Relaxed surfaces of KAu8Ga14 (P-3m1)

Miller indices refer to the conventional cell with roughly a = 4.3 Å, c = 29.0 Å. A slab's termination, or an adsorbate's site, needn't be the most stable one. Unless it was free, the lattice is the bulk crystal's, which may come from another functional.

A (0001) slab (16 Au, 28 Ga and 2 K atoms), relaxed in r2SCAN+rVV10:
46
Lattice="4.2899 0 0 0 7.4304 0 0 0 44.4522" pbc="T T F"
K 0 7.387 8.048
Au 0 2.517 10.112
Au 2.145 6.17 10.167
Ga 2.145 1.252 10.666
Ga 0 4.963 10.736
Ga 0 2.493 12.672
Ga 2.145 6.193 12.733
Au 2.145 1.255 13.368
Au 0 4.954 13.441
Ga 0 0.018 14.339
Ga 2.145 3.712 14.372
Ga 2.145 1.231 16.034
Ga 0 4.939 16.082
Au 2.145 3.692 16.983
Au 0 7.42 16.951
Ga 2.145 6.178 17.842
Ga 0 2.454 17.856
Ga 2.145 3.705 19.589
Ga 0 7.424 19.57
Au 0 2.464 20.487
Au 2.145 6.183 20.476
Ga 2.145 1.226 21.336
Ga 0 4.944 21.34
Ga 0 2.489 23.116
Ga 2.145 6.201 23.112
Au 2.145 1.251 23.965
Au 0 4.963 23.976
Ga 0 0.01 24.863
Ga 2.145 3.722 24.882
Ga 2.145 1.261 26.596
Ga 0 4.967 26.61
Au 0 0.024 27.469
Au 2.145 3.725 27.502
Ga 0 2.484 28.418
Ga 2.145 6.207 28.37
Ga 0 0.004 30.081
Ga 2.145 3.698 30.113
Au 2.145 6.192 31.011
Au 0 2.46 31.084
Ga 0 4.953 31.72
Ga 2.145 1.223 31.78
Ga 2.145 6.183 33.716
Ga 0 2.463 33.786
Au 2.145 1.199 34.34
Au 0 4.976 34.285
K 2.145 3.758 36.404

A (0001) slab (8 Au, 14 Ga and 1 K atoms), relaxed in r2SCAN+rVV10 with the first 15 atoms held:
23
Lattice="4.2899 0 0 -2.145 3.7152 0 0 0 42.0865" pbc="T T F"
Ga 0 2.477 12.709
Au 2.145 1.238 13.397
Ga 0 0 14.348
Ga 2.145 1.238 16.052
Au 0 0 16.963
Ga 0 2.477 17.846
Ga 0 0 19.58
Au 0 2.477 20.482
Ga 2.145 1.238 21.338
Ga 0 2.477 23.115
Au 2.145 1.238 23.97
Ga 0 0 24.872
Ga 2.145 1.238 26.606
Au 0 0 27.489
Ga 0 2.477 28.4
K 0 0 7.963
Au 0 2.477 10.131
Ga 2.145 1.238 10.693
Ga 0 0 30.111
Au 0 2.477 31.045
Ga 2.145 1.238 31.789
Ga 0 2.477 33.76
Au 2.145 1.238 34.334
